Relaxed structures: Al3Sc(111) on LiYF4(112) (scheelite structure)

The metal film is strained to fit the substrate, and the learned potential PET-MAD placed it. DFT then relaxed the substrate's upper half and the film's two nearest planes, with the rest of the film rigid.

The substrate's slab alone (72 F, 18 Li and 18 Y atoms), relaxed in r2SCAN+rVV10:
108
Lattice="-7.2613 6.4623 0 -7.2613 -12.9246 0 0 0 28.7757" pbc="T T F"
F -8.459 -5.653 5.5
F -8.459 0.809 5.5
F -1.198 0.809 5.5
F -10.982 -7.757 5.834
F -10.982 -1.295 5.834
F -3.721 -1.295 5.834
F -12.896 -5.433 5.938
F -5.635 -5.433 5.938
F -5.635 1.029 5.938
F -7.106 -8.415 6.214
F -7.106 -1.952 6.214
F -7.106 4.51 6.214
Li -12.624 -7.232 6.499
Li -5.363 -7.232 6.499
Li -5.363 -0.77 6.499
Y -7.234 -10.68 6.705
F -9.295 -9.696 6.669
Y -9.093 -7.395 6.69
Li -10.995 -4.193 6.659
Y -7.234 -4.217 6.705
Li -3.734 -4.193 6.659
F -9.295 -3.234 6.669
F -2.033 -3.234 6.669
Y -9.093 -0.933 6.69
Y -1.832 -0.933 6.69
Y -7.234 2.245 6.705
Li -3.734 2.269 6.659
F -12.498 -3.502 7.533
F -5.236 -3.502 7.533
F -5.236 2.961 7.533
F -10.359 -5.683 7.56
F -10.359 0.779 7.56
F -3.098 0.779 7.56
F -7.612 -12.516 7.892
F -7.612 -6.054 7.892
F -7.612 0.409 7.892
F -12.287 -7.472 8.483
F -5.026 -7.472 8.483
F -5.026 -1.01 8.483
F -7.491 -9.855 8.804
F -9.491 -7.755 8.842
F -7.491 -3.393 8.804
F -9.491 -1.293 8.842
F -2.23 -1.293 8.842
F -7.491 3.07 8.804
F -10.683 -3.844 9.544
F -3.422 -3.844 9.544
F -3.422 2.619 9.544
Li -7.261 -12.582 9.683
Li -9.077 -9.351 9.684
Y -5.446 -9.351 9.684
Y -10.892 -6.119 9.683
Li -7.261 -6.119 9.683
Y -3.631 -6.119 9.683
F -5.662 -5.148 9.747
Li -9.077 -2.888 9.684
Y -5.446 -2.888 9.684
Li -1.815 -2.888 9.684
Li -7.261 0.343 9.683
Y -3.631 0.343 9.683
Y -5.446 3.574 9.684
F -12.916 -5.158 9.793
F -5.639 1.305 9.817
F -6.843 -7.708 10.525
F -6.827 -1.25 10.539
F -6.883 5.195 10.524
F -8.845 -5.638 10.575
F -8.837 0.831 10.578
F -1.597 0.855 10.58
F -11.328 -8.005 10.885
F -11.318 -1.539 10.896
F -4.041 -1.517 10.866
F -8.732 -9.393 11.473
F -8.699 -2.988 11.466
F -8.84 3.521 11.542
F -6.007 -9.795 11.801
F -11.103 -5.521 11.828
F -3.855 -5.421 11.752
F -5.932 -3.331 11.839
F -6.025 3.115 11.791
F -3.846 0.83 11.914
F -7.035 -12.23 12.718
Y -9.067 -11.214 12.662
Y -7.234 -8.046 12.675
Li -12.549 -4.76 12.74
Y -9.093 -4.801 12.668
Y -7.237 -1.639 12.681
Li -3.755 -1.126 12.698
Y -9.134 1.625 12.725
Y -7.269 4.837 12.68
F -7.044 -5.775 12.756
F -7.056 0.664 12.783
Li -5.337 1.699 12.756
Li -10.988 -8.221 12.856
Li -5.169 -4.763 12.938
Li -10.964 -1.783 12.88
F -9.251 -0.662 13.096
F -9.245 -7.061 13.157
F -1.969 -0.535 13.193
F -10.737 -3.616 13.424
F -3.485 2.86 13.372
F -12.627 -7.752 13.514
F -5.342 -7.748 13.544
F -5.339 -1.244 13.536
F -7.904 -9.78 13.88
F -3.512 -4.265 13.915
F -7.898 -3.35 13.883
F -7.907 3.131 13.879

The substrate's slab alone (72 F, 18 Li and 18 Y atoms), relaxed in r2SCAN+rVV10:
108
Lattice="-7.2613 6.4623 0 -7.2613 -12.9246 0 0 0 28.7757" pbc="T T F"
F -8.459 -5.653 5.5
F -8.459 0.809 5.5
F -1.198 0.809 5.5
F -10.982 -7.757 5.834
F -10.982 -1.295 5.834
F -3.721 -1.295 5.834
F -12.896 -5.433 5.938
F -5.635 -5.433 5.938
F -5.635 1.029 5.938
F -7.106 -8.415 6.214
F -7.106 -1.952 6.214
F -7.106 4.51 6.214
Li -12.624 -7.232 6.499
Li -5.363 -7.232 6.499
Li -5.363 -0.77 6.499
Y -7.234 -10.68 6.705
F -9.295 -9.696 6.669
Y -9.093 -7.395 6.69
Li -10.995 -4.193 6.659
Y -7.234 -4.217 6.705
Li -3.734 -4.193 6.659
F -9.295 -3.234 6.669
F -2.033 -3.234 6.669
Y -9.093 -0.933 6.69
Y -1.832 -0.933 6.69
Y -7.234 2.245 6.705
Li -3.734 2.269 6.659
F -12.498 -3.502 7.533
F -5.236 -3.502 7.533
F -5.236 2.961 7.533
F -10.359 -5.683 7.56
F -10.359 0.779 7.56
F -3.098 0.779 7.56
F -7.612 -12.516 7.892
F -7.612 -6.054 7.892
F -7.612 0.409 7.892
F -12.287 -7.472 8.483
F -5.026 -7.472 8.483
F -5.026 -1.01 8.483
F -7.491 -9.855 8.804
F -9.491 -7.755 8.842
F -7.491 -3.393 8.804
F -9.491 -1.293 8.842
F -2.23 -1.293 8.842
F -7.491 3.07 8.804
F -10.683 -3.844 9.544
F -3.422 -3.844 9.544
F -3.422 2.619 9.544
Li -7.261 -12.582 9.683
Li -9.077 -9.351 9.684
Y -5.446 -9.351 9.684
Y -10.892 -6.119 9.683
Li -7.261 -6.119 9.683
Y -3.631 -6.119 9.683
Li -9.077 -2.888 9.684
Y -5.446 -2.888 9.684
Li -1.815 -2.888 9.684
Li -7.261 0.343 9.683
Y -3.631 0.343 9.683
Y -5.446 3.574 9.684
F -12.916 -5.164 9.822
F -5.655 -5.164 9.822
F -5.655 1.298 9.822
F -6.851 -7.717 10.524
F -6.85 -1.254 10.524
F -6.851 5.208 10.524
F -8.849 -5.618 10.564
F -8.849 0.845 10.564
F -1.588 0.845 10.564
F -11.314 -7.998 10.885
F -11.314 -1.536 10.885
F -4.053 -1.536 10.885
F -8.731 -9.419 11.475
F -8.731 -2.957 11.475
F -8.731 3.505 11.475
F -5.983 -9.789 11.805
F -11.105 -5.508 11.833
F -3.844 -5.508 11.833
F -5.983 -3.327 11.805
F -3.844 0.954 11.833
F -5.983 3.136 11.805
F -7.048 -12.238 12.699
Y -9.108 -11.256 12.662
Y -7.251 -8.078 12.675
F -7.048 -5.776 12.699
Li -12.607 -4.816 12.708
Y -9.108 -4.794 12.662
Li -5.346 -4.816 12.708
Y -7.251 -1.615 12.675
F -7.048 0.686 12.699
Li -5.346 1.647 12.708
Y -9.108 1.669 12.662
Y -7.251 4.847 12.675
Li -10.983 -8.241 12.865
Li -10.983 -1.779 12.865
Li -3.722 -1.779 12.865
F -9.238 -7.059 13.152
F -9.238 -0.597 13.152
F -1.977 -0.597 13.152
F -10.711 -3.58 13.43
F -3.449 -3.58 13.43
F -3.449 2.882 13.43
F -12.625 -7.718 13.534
F -5.363 -7.718 13.534
F -5.363 -1.256 13.534
F -7.884 -9.819 13.866
F -7.884 -3.357 13.866
F -7.884 3.106 13.866

The strained film alone (60 Al and 20 Sc atoms), relaxed in r2SCAN+rVV10:
80
Lattice="-7.2613 6.4623 0 -7.2613 -12.9246 0 0 0 28.7757" pbc="T T F"
Al -10.014 -8.13 15.949
Al -5.658 -4.252 15.949
Al -11.467 -2.96 15.949
Al -1.301 -0.375 15.949
Al -7.11 0.918 15.949
Al -9.343 -10.719 15.982
Al -4.987 -6.841 15.982
Al -10.796 -5.549 15.982
Al -6.439 -1.672 15.982
Al -7.891 3.498 15.982
Sc -7.122 -8.809 16.122
Sc -12.931 -7.516 16.122
Al -7.727 -6.195 16.061
Al -13.536 -4.902 16.061
Sc -8.575 -3.639 16.122
Al -3.37 -2.317 16.061
Al -9.179 -1.025 16.061
Sc -4.218 0.238 16.122
Sc -10.027 1.531 16.122
Al -4.822 2.853 16.061
Al -5.818 -9.85 18.429
Al -8.826 -9.207 18.425
Al -11.627 -8.558 18.429
Al -6.567 -7.253 18.438
Al -12.376 -5.961 18.438
Al -4.47 -5.329 18.425
Al -7.271 -4.68 18.429
Al -10.279 -4.037 18.425
Al -2.211 -3.376 18.438
Al -8.02 -2.083 18.438
Al -2.914 -0.803 18.429
Al -5.922 -0.159 18.425
Al -8.723 0.489 18.429
Al -3.663 1.794 18.438
Al -7.374 5.011 18.425
Sc -8.022 -11.77 18.477
Sc -9.474 -6.6 18.477
Sc -5.117 -2.723 18.477
Sc -10.926 -1.43 18.477
Sc -6.569 2.447 18.477
Al -7.542 -10.264 20.836
Sc -10.446 -9.618 20.836
Al -5.364 -8.325 20.836
Al -8.268 -7.679 20.836
Al -11.173 -7.033 20.836
Al -14.077 -6.387 20.836
Sc -6.09 -5.741 20.836
Al -8.994 -5.094 20.836
Sc -11.899 -4.448 20.836
Al -3.911 -3.802 20.836
Al -6.816 -3.156 20.836
Al -9.72 -2.51 20.836
Sc -1.733 -1.863 20.836
Al -4.637 -1.217 20.836
Sc -7.542 -0.571 20.836
Al -10.446 0.075 20.836
Al -2.459 0.722 20.836
Al -5.363 1.368 20.836
Al -8.268 2.014 20.836
Al -6.09 3.953 20.836
Al -9.236 -10.695 23.192
Sc -7.058 -8.756 23.192
Al -9.962 -8.11 23.192
Sc -12.867 -7.464 23.192
Al -4.879 -6.818 23.192
Al -7.784 -6.171 23.192
Al -10.688 -5.525 23.192
Al -13.593 -4.879 23.192
Al -5.606 -4.233 23.192
Sc -8.51 -3.587 23.192
Al -11.415 -2.94 23.192
Al -3.427 -2.294 23.192
Al -6.332 -1.648 23.192
Al -9.236 -1.002 23.192
Al -1.249 -0.355 23.192
Sc -4.153 0.291 23.192
Al -7.058 0.937 23.192
Sc -9.962 1.583 23.192
Al -4.879 2.876 23.192
Al -7.784 3.522 23.192
